Relaxed structures from a DFT study of these cases:
- a CuInP2S6-type monolayer of CuInP2S6 in its polar form; the polar form is taken with its dipole pointing up
- a CuInP2S6-type monolayer of CuInP2S6 at the transition state of uniform reversal with its dipole like the polar form's; the polar form is taken with its dipole pointing up
- a CuInP2S6-type monolayer of CuInP2S6 at the transition state of uniform reversal with its dipole opposite to the polar form's; the polar form is taken with its dipole pointing up

They can include metastable forms, forms that only their symmetry keeps from distorting, and reference structures, such as a clean host or a free molecule. Many lattices were held, and may come from another functional.

A free-standing sheet (1 Cu, 1 In, 2 P and 6 S atoms), relaxed in r2SCAN+rVV10:
10
Lattice="5.2712 -3.0433 0 5.2712 3.0433 0 0 0 18" pbc="T T F"
S 5.182 -1.097 7.326
S 1.728 -0.896 7.324
S 3.63 1.994 7.325
P 0 0 7.846
In 7.028 0 8.758
P 0.001 0 10.075
Cu 3.515 0 10.365
S 6.893 -1.942 10.682
S 8.779 0.853 10.683
S 5.415 1.089 10.682

A free-standing sheet (1 Cu, 1 In, 2 P and 6 S atoms), relaxed in r2SCAN+rVV10:
10
Lattice="5.2712 -3.0433 0 5.2712 3.0433 0 0 0 18" pbc="T T F"
S 5.209 -1.075 7.382
S 1.735 -0.931 7.382
S 3.598 2.006 7.382
P 0 0 7.893
Cu 3.514 0 9
In 7.028 0 9
P 0 0 10.107
S 3.598 -2.006 10.618
S 1.735 0.931 10.618
S 5.209 1.075 10.618

A free-standing sheet (1 Cu, 1 In, 2 P and 6 S atoms), relaxed in r2SCAN+rVV10:
10
Lattice="5.2712 -3.0433 0 5.2712 3.0433 0 0 0 18" pbc="T T F"
S 5.181 -1.203 7.246
S 6.882 1.989 7.318
S 3.525 1.855 7.499
P 5.211 2.959 7.889
Cu 4.131 0 9
In 6.984 0 9
P 5.211 -2.959 10.111
S 3.525 -1.855 10.501
S 6.882 -1.989 10.682
S 5.181 1.203 10.754

A free-standing sheet (1 Cu, 1 In, 2 P and 6 S atoms), relaxed in r2SCAN+rVV10:
10
Lattice="5.2712 -3.0433 0 5.2712 3.0433 0 0 0 18" pbc="T T F"
S 5.26 -1.112 7.335
S 1.762 -0.965 7.381
S 3.624 1.975 7.411
P 0.023 -0.014 7.892
Cu 3.28 0 9
In 7.011 0 9
P 0.023 0.014 10.108
S 3.624 -1.975 10.589
S 1.762 0.965 10.619
S 5.26 1.112 10.665

A free-standing sheet (1 Cu, 1 In, 2 P and 6 S atoms), relaxed in r2SCAN+rVV10 while held at one point of the path of reversal:
10
Lattice="5.2712 -3.0433 0 5.2712 3.0433 0 0 0 18" pbc="T T F"
S 5.181 -1.204 7.262
S 6.882 1.989 7.333
S 3.525 1.854 7.515
P 5.211 2.959 7.905
Cu 4.134 -0.002 9.015
In 6.985 -0.001 9.015
P 5.21 -2.958 10.127
S 3.524 -1.854 10.515
S 6.881 -1.987 10.699
S 5.18 1.205 10.771

A free-standing sheet (1 Cu, 1 In, 2 P and 6 S atoms), relaxed in PBEsol with the lattice free:
10
Lattice="5.238 -3.0242 0 5.238 3.0242 0 0 0 18" pbc="T T F"
S 5.114 -1.072 7.353
S 1.753 -0.868 7.353
S 3.609 1.94 7.353
P 0 0 7.87
In 6.984 0 8.765
P 0 0 10.101
Cu 3.492 0 10.401
S 6.86 -1.908 10.708
S 8.698 0.847 10.708
S 5.394 1.061 10.708

A free-standing sheet (1 Cu, 1 In, 2 P and 6 S atoms), relaxed in PBEsol:
10
Lattice="5.238 -3.0242 0 5.238 3.0242 0 0 0 18" pbc="T T F"
S 5.113 -1.071 7.327
S 1.752 -0.869 7.325
S 3.608 1.941 7.326
P 0 0 7.842
In 6.984 0.001 8.739
P 0.001 0 10.074
Cu 3.493 -0.001 10.373
S 6.861 -1.909 10.681
S 8.699 0.846 10.682
S 5.394 1.061 10.681

A free-standing sheet (1 Cu, 1 In, 2 P and 6 S atoms), relaxed in PBEsol:
10
Lattice="5.238 -3.0242 0 5.238 3.0242 0 0 0 18" pbc="T T F"
S 5.13 -1.196 7.232
S 6.854 1.967 7.307
S 3.489 1.787 7.525
P 5.173 2.927 7.888
Cu 4.146 0 9
In 6.943 0 9
P 5.173 -2.927 10.112
S 3.489 -1.787 10.475
S 6.854 -1.967 10.693
S 5.13 1.196 10.768

A free-standing sheet (1 Cu, 1 In, 2 P and 6 S atoms), relaxed in PBEsol:
10
Lattice="5.238 -3.0242 0 5.238 3.0242 0 0 0 18" pbc="T T F"
S 5.149 -1.045 7.391
S 1.759 -0.912 7.391
S 3.57 1.957 7.391
P 0.001 0 7.891
Cu 3.487 0 9
In 6.984 0 9
P 0.001 0 10.109
S 3.57 -1.957 10.609
S 1.759 0.912 10.609
S 5.149 1.045 10.609

A free-standing sheet (1 Cu, 1 In, 2 P and 6 S atoms), relaxed in PBEsol while held at one point of the path of reversal:
10
Lattice="5.238 -3.0242 0 5.238 3.0242 0 0 0 18" pbc="T T F"
S 5.131 -1.195 7.248
S 6.853 1.967 7.322
S 3.49 1.787 7.541
P 5.173 2.927 7.904
Cu 4.146 -0.001 9.016
In 6.944 0 9.015
P 5.172 -2.927 10.128
S 3.489 -1.787 10.49
S 6.853 -1.967 10.71
S 5.13 1.196 10.784

A free-standing sheet (1 Cu, 1 In, 2 P and 6 S atoms), relaxed in LDA with the lattice free:
10
Lattice="5.1836 -2.9928 0 5.1836 2.9928 0 0 0 18" pbc="T T F"
S 5.03 -1.046 7.371
S 1.763 -0.84 7.371
S 3.574 1.886 7.371
P 0 0 7.876
In 6.911 0 8.753
P 0 0 10.096
Cu 3.456 0 10.402
S 6.796 -1.875 10.694
S 8.593 0.838 10.694
S 5.346 1.037 10.694

A free-standing sheet (1 Cu, 1 In, 2 P and 6 S atoms), relaxed in LDA:
10
Lattice="5.1836 -2.9928 0 5.1836 2.9928 0 0 0 18" pbc="T T F"
S 5.027 -1.044 7.345
S 1.761 -0.84 7.34
S 3.573 1.888 7.342
P 5.182 -2.992 7.847
In 6.911 0.001 8.724
P 0.001 0 10.067
Cu 3.458 -0.002 10.372
S 6.798 -1.876 10.663
S 8.594 0.837 10.667
S 5.347 1.037 10.665

A free-standing sheet (1 Cu, 1 In, 2 P and 6 S atoms), relaxed in LDA:
10
Lattice="5.1836 -2.9928 0 5.1836 2.9928 0 0 0 18" pbc="T T F"
S 5.067 -1.172 7.242
S 6.804 1.952 7.321
S 3.446 1.75 7.538
P 5.119 2.895 7.892
Cu 4.095 0 9
In 6.867 0 9
P 5.119 -2.895 10.108
S 3.446 -1.75 10.462
S 6.804 -1.952 10.679
S 5.067 1.172 10.758

A free-standing sheet (1 Cu, 1 In, 2 P and 6 S atoms), relaxed in LDA:
10
Lattice="5.1836 -2.9928 0 5.1836 2.9928 0 0 0 18" pbc="T T F"
S 5.083 -1.02 7.404
S 1.759 -0.899 7.404
S 3.525 1.918 7.405
P 0 0 7.895
Cu 3.457 0 9
In 6.911 0 9
P 0 0 10.105
S 3.525 -1.918 10.595
S 1.759 0.899 10.596
S 5.083 1.02 10.596

A free-standing sheet (1 Cu, 1 In, 2 P and 6 S atoms), relaxed in LDA while held at one point of the path of reversal:
10
Lattice="5.1836 -2.9928 0 5.1836 2.9928 0 0 0 18" pbc="T T F"
S 5.067 -1.172 7.258
S 6.803 1.951 7.336
S 3.447 1.749 7.554
P 5.119 2.895 7.908
Cu 4.098 0 9.016
In 6.868 0 9.015
P 5.119 -2.895 10.124
S 3.446 -1.749 10.477
S 6.803 -1.951 10.696
S 5.067 1.172 10.774

A free-standing sheet (1 Cu, 1 In, 2 P and 6 S atoms), relaxed in LDA while held at one point of the path of reversal:
10
Lattice="5.1836 -2.9928 0 5.1836 2.9928 0 0 0 18" pbc="T T F"
S 5.082 -1.017 7.406
S 1.758 -0.897 7.405
S 3.524 1.922 7.403
P 5.182 -2.991 7.895
Cu 3.467 -0.007 9.001
In 6.912 0 9.001
P 10.366 0 10.105
S 3.524 -1.919 10.598
S 1.758 0.898 10.596
S 5.08 1.019 10.593
